Relaxed structures: Im-3m Na(111) on Fd-3m LaNi2(111)

3 cells of Na(111) on 4 of LaNi2(111), with [11-2] along [10-1]; the film is strained by +0.4% and +0.4% in the plane and +0.0% along its normal. The learned potential PET-MAD placed the film on the substrate, for up to three pairs of terminations. DFT then relaxed up to 6 Å on each side of the interface, with the rest of the substrate held and the rest of the film rigid, and the same atoms of each slab alone.

The interface (La24Na30Ni48), relaxed in r2SCAN+rVV10:
102
Lattice="10.2909 0 0 -5.1454 8.9122 0 0 0 38.4" pbc="T T F"
La 0.014 0.01 7.399
La 5.159 0.01 7.399
La -2.559 4.466 7.399
La 2.586 4.466 7.399
Ni -1.26 2.237 8.924
Ni 1.276 2.239 8.924
Ni 3.886 2.237 8.924
Ni 6.421 2.239 8.924
Ni 0.013 4.435 8.926
Ni 5.158 4.435 8.926
Ni -3.833 6.693 8.924
Ni -1.297 6.695 8.924
Ni 1.313 6.693 8.924
Ni 3.849 6.695 8.924
Ni -2.56 8.891 8.926
Ni 2.586 8.891 8.926
La -2.566 4.451 10.508
La 2.579 4.451 10.508
La -5.139 8.907 10.508
La 0.007 8.907 10.508
Ni 0.005 2.968 11.018
Ni 5.15 2.968 11.018
Ni -2.568 7.424 11.018
Ni 2.578 7.424 11.018
La 2.575 1.481 11.522
La 7.72 1.481 11.522
La 0.002 5.937 11.522
La 5.148 5.937 11.522
Ni 0 1.485 13.085
Ni 5.145 1.485 13.085
Ni -1.286 3.713 13.085
Ni 1.286 3.713 13.085
Ni 3.859 3.713 13.085
Ni 6.432 3.713 13.085
Ni -2.573 5.941 13.085
Ni 2.573 5.941 13.085
Ni -3.859 8.169 13.085
Ni -1.286 8.169 13.085
Ni 1.286 8.169 13.085
Ni 3.859 8.169 13.085
La 5.136 5.946 14.733
La 2.201 1.71 14.785
La 8.192 1.73 14.839
La 0.03 5.438 14.827
Ni 0.004 8.909 15.114
Ni 2.645 4.506 15.187
Ni 7.667 4.491 15.176
Ni 5.143 8.828 15.179
La 5.168 2.802 15.59
La -2.415 7.506 15.623
La 2.415 7.528 15.591
Ni 1.241 0.605 17.217
Ni 3.882 0.722 17.237
Ni 7.626 3.042 17.228
Ni 2.704 3.079 17.231
Ni 6.425 5.192 17.245
Ni -1.41 5.289 17.209
Ni 9.001 0.605 17.33
Ni 6.393 0.729 17.282
Ni 3.897 5.218 17.298
Ni 1.45 5.316 17.324
Ni 5.122 7.386 17.266
Ni -0.027 7.477 17.28
La 0.127 2.955 17.87
La 4.996 2.945 18.926
La 2.705 7.447 18.901
La -2.898 7.64 19.003
Ni 2.546 1.505 19.081
Ni 7.676 1.614 19.146
Ni -0.118 5.911 19.097
Ni 5.27 5.835 19.261
La -2.207 4.354 19.822
Na -0.083 8.751 20.127
Na 2.15 4.299 20.294
Na -0.076 0.946 20.555
Na 2.943 1.682 22.084
Na 7.095 1.228 22.17
Na 0.18 5.985 22.19
Na 3.894 7.146 22.197
Na 5.607 4.26 22.388
Na -3.254 7.406 22.805
Na -0.478 2.634 23.793
Na 3.105 4.808 24.345
Na -0.45 8.377 24.388
Na -2.693 5.071 25.374
Na 2.738 8.276 25.438
Na 2.401 1.867 25.68
Na 5.847 2.152 26.517
Na 0.702 5.123 26.517
Na -4.444 8.094 26.517
Na -1.014 2.152 27.76
Na 4.132 5.123 27.76
Na -1.014 8.093 27.76
Na 2.418 2.154 29.066
Na -2.727 5.124 29.066
Na 2.418 8.095 29.066
Na 5.853 2.159 30.046
Na 0.708 5.129 30.046
Na -4.438 8.1 30.046
Na -1.001 2.158 31.218
Na 4.144 5.129 31.218
Na -1.001 8.1 31.218

The strained slab of Im-3m Na(111) alone (Na30), relaxed in r2SCAN+rVV10:
30
Lattice="10.2909 0 0 -5.1454 8.9122 0 0 0 24" pbc="T T F"
Na -1.006 2.208 6.746
Na 4.149 5.173 6.737
Na -0.989 8.121 6.749
Na 2.428 2.196 8.008
Na -2.726 5.169 8.038
Na 2.43 8.143 8.025
Na 5.85 2.193 8.899
Na 0.713 5.162 8.9
Na -4.436 8.14 8.901
Na -1.006 2.192 10.243
Na 4.14 5.162 10.241
Na -1.007 8.128 10.245
Na 2.42 2.187 11.533
Na -2.722 5.159 11.546
Na 2.421 8.131 11.54
Na 5.85 2.185 12.562
Na 0.705 5.156 12.562
Na -4.441 8.127 12.562
Na -1.01 2.185 13.805
Na 4.135 5.156 13.805
Na -1.011 8.127 13.805
Na 2.421 2.187 15.112
Na -2.724 5.158 15.112
Na 2.421 8.128 15.112
Na 5.856 2.192 16.092
Na 0.711 5.162 16.092
Na -4.434 8.133 16.092
Na -0.998 2.192 17.263
Na 4.147 5.162 17.263
Na -0.998 8.133 17.263

The interface (La24Na30Ni48), relaxed in r2SCAN+rVV10:
102
Lattice="10.2909 0 0 -5.1454 8.9122 0 0 0 38.4" pbc="T T F"
La 2.577 1.48 7.343
La 7.722 1.48 7.343
La 0.004 5.936 7.343
La 5.15 5.936 7.343
Ni 0.01 2.978 7.42
Ni 5.155 2.978 7.42
Ni -2.563 7.434 7.42
Ni 2.583 7.434 7.42
Ni 0.005 1.422 9.176
Ni 5.151 1.422 9.176
Ni -1.337 3.738 9.179
Ni 1.344 3.739 9.181
Ni 3.808 3.738 9.179
Ni 6.489 3.739 9.181
Ni -2.567 5.878 9.176
Ni 2.578 5.878 9.176
Ni -3.91 8.194 9.179
Ni -1.229 8.195 9.181
Ni 1.235 8.194 9.179
Ni 3.916 8.195 9.181
La 2.579 1.477 10.635
La 7.725 1.477 10.635
La 0.006 5.933 10.635
La 5.152 5.933 10.635
Ni -2.568 4.452 11.269
Ni 2.577 4.452 11.269
Ni -5.141 8.908 11.269
Ni 0.004 8.908 11.269
La 0.004 2.964 11.72
La 5.15 2.964 11.72
La -2.568 7.42 11.72
La 2.577 7.42 11.72
Ni 1.286 0.743 13.301
Ni 3.859 0.743 13.301
Ni 6.432 0.743 13.301
Ni 9.004 0.743 13.301
Ni 2.573 2.971 13.301
Ni 7.718 2.971 13.301
Ni -1.286 5.199 13.301
Ni 1.286 5.199 13.301
Ni 3.859 5.199 13.301
Ni 6.432 5.199 13.301
Ni 0 7.427 13.301
Ni 5.145 7.427 13.301
La -0.161 3.033 14.848
La 5.393 3.1 14.914
La -2.594 7.169 14.87
La 2.543 7.449 14.859
Ni 2.581 1.481 15.305
Ni 7.7 1.472 15.414
Ni 0.003 5.93 15.414
Ni 5.133 5.922 15.4
La 5.044 0.074 15.804
La 2.617 4.411 15.789
La 10.237 0.021 16.055
La -2.452 4.279 16.9
Ni 1.357 2.321 17.283
Ni -3.873 6.787 17.349
Ni 2.576 0.013 17.377
Ni 1.254 6.723 17.446
Ni 2.509 8.89 17.418
Ni 9.074 2.021 17.525
Ni 3.838 2.245 17.505
Ni 3.838 6.685 17.493
Ni 6.388 2.107 17.578
Ni 5.054 4.449 17.591
Ni 0.145 4.501 17.556
Ni -1.266 6.691 17.551
La 2.366 4.759 18.995
La -0.014 8.676 18.961
La 1.208 1.073 19.323
La 6.002 6.071 19.57
Na 3.251 8.198 20.047
Na 8.022 2.513 20.239
Na -0.711 5.418 20.422
Na 4.727 2.75 20.582
Na -2.115 8.338 22.201
Na 3.087 5.578 22.438
Na 0.946 2.705 22.736
Na 1.347 8.854 22.849
Na 6.747 4.899 23.038
Na 4.916 8.322 23.597
Na 4.369 2.483 24.123
Na -0.247 5.728 24.104
Na 8.213 2.423 25.224
Na -2.208 8.416 25.61
Na 3.053 5.55 25.708
Na 1.284 2.515 26.507
Na 6.43 5.486 26.507
Na 1.284 8.457 26.507
Na 4.714 2.515 27.75
Na -0.431 5.486 27.75
Na 4.714 8.456 27.75
Na 8.146 2.517 29.057
Na 3.001 5.487 29.057
Na -2.144 8.458 29.057
Na 1.29 2.521 30.037
Na 6.436 5.492 30.037
Na 1.29 8.463 30.037
Na 4.727 2.521 31.208
Na -0.419 5.492 31.208
Na 4.727 8.463 31.208
